Relaxed surfaces of GeHfSnS6 (P312)

Miller indices refer to the conventional cell with roughly a = 6.2 Å, c = 5.9 Å. A slab's termination, or an adsorbate's site, needn't be the most stable one. Unless it was free, the lattice is the bulk crystal's, which may come from another functional.

A (0001) slab (3 Ge, 3 Hf, 18 S and 3 Sn atoms), relaxed in r2SCAN+rVV10:
27
Lattice="6.2135 0 0 -3.1067 5.381 0 0 0 29.8458" pbc="T T F"
S 4.259 0.001 7.487
S 0.978 1.692 7.487
S 4.083 3.688 7.487
Ge 0 0 8.912
Sn 3.107 1.794 8.91
Hf 0 3.587 8.91
S -0.978 1.699 10.335
S 2.124 3.684 10.335
S -1.146 5.378 10.335
S 0.978 1.697 13.499
S -2.126 3.686 13.499
S 1.148 5.38 13.499
Ge 0 0 14.923
Sn 3.107 1.794 14.923
Hf 0 3.587 14.923
S -0.978 1.697 16.347
S 2.126 3.686 16.347
S -1.148 5.38 16.347
S 0.978 1.699 19.511
S -2.124 3.684 19.511
S 1.146 5.378 19.511
Ge 0 0 20.934
Sn 3.107 1.794 20.936
Hf 0 3.587 20.936
S 1.954 0.001 22.359
S 5.235 1.692 22.359
S 2.13 3.688 22.359

A (10-12) slab (5 Ge, 5 Hf, 30 S and 5 Sn atoms), relaxed in r2SCAN+rVV10 with the first 21 atoms held:
45
Lattice="6.2135 0 0 0 12.321 0 0 0 29.7603" pbc="T T F"
S 4.085 8.41 11.913
Hf 3.107 10.754 12.236
S 1.959 0.692 12.608
S 1.148 6.926 12.74
Sn 0 9.188 13.11
S 5.233 11.533 13.433
S 4.087 5.446 13.564
Ge 3.107 7.621 13.983
S 2.129 9.796 14.401
S 0.978 3.71 14.533
Hf 0 6.054 14.856
S 5.065 8.313 15.228
S 4.255 2.226 15.36
Sn 3.107 4.487 15.73
S 2.126 6.833 16.052
S 0.981 0.746 16.184
Ge 0 2.921 16.603
S 5.235 5.096 17.021
S 4.085 11.33 17.152
Hf 3.107 1.354 17.476
S 1.959 3.613 17.848
S 1.413 4.557 7.703
S 4.177 2.376 8.308
Ge 3.117 4.26 9.017
S 0.993 0.902 9.256
Hf 0.016 3.436 9.453
S 4.829 5.505 9.511
S 4.287 11.542 10.103
Sn 3.12 1.413 10.503
S 0.985 10.184 10.932
S 2.054 3.789 10.96
Ge 0.006 0.061 11.319
S 5.211 2.227 11.668
S 1.278 9.849 18.108
Sn 6.199 12.054 18.343
S 4.477 8.148 18.64
S 5.238 2.106 18.675
Ge 3.031 10.845 19.3
S 2.087 0.561 19.694
S 1.368 6.463 20.085
Hf 0.053 8.581 20.245
S 5.054 11.097 20.42
Sn 3.249 7.727 20.691
S 2.068 9.821 21.306
S 5.032 7.772 22.242

A (0001) slab (4 Ge, 4 Hf, 24 S and 4 Sn atoms), relaxed in r2SCAN+rVV10 with the first 12 atoms held:
36
Lattice="6.2135 0 0 -3.1067 5.381 0 0 0 35.8445" pbc="T T F"
Ge 0 0 14.923
Sn 3.107 1.794 14.923
Hf 0 3.587 14.923
S -0.978 1.697 16.347
S 2.126 3.686 16.347
S -1.148 5.379 16.347
S 0.978 1.697 19.497
S -2.126 3.686 19.497
S 1.148 5.379 19.497
Ge 0 0 20.922
Sn 3.107 1.794 20.922
Hf 0 3.587 20.922
S 4.259 0.001 7.487
S 0.978 1.692 7.487
S 4.083 3.688 7.487
Ge 0 0 8.912
Sn 3.107 1.794 8.91
Hf 0 3.587 8.91
S -0.978 1.699 10.335
S 2.124 3.684 10.335
S -1.146 5.378 10.335
S 0.978 1.697 13.499
S -2.126 3.686 13.499
S 1.148 5.38 13.499
S -0.978 1.697 22.346
S 2.126 3.686 22.346
S -1.148 5.38 22.346
S 0.978 1.699 25.509
S -2.124 3.684 25.509
S 1.146 5.378 25.509
Ge 0 0 26.932
Sn 3.107 1.794 26.934
Hf 0 3.587 26.935
S 1.954 0.001 28.357
S 5.235 1.692 28.357
S 2.13 3.688 28.357
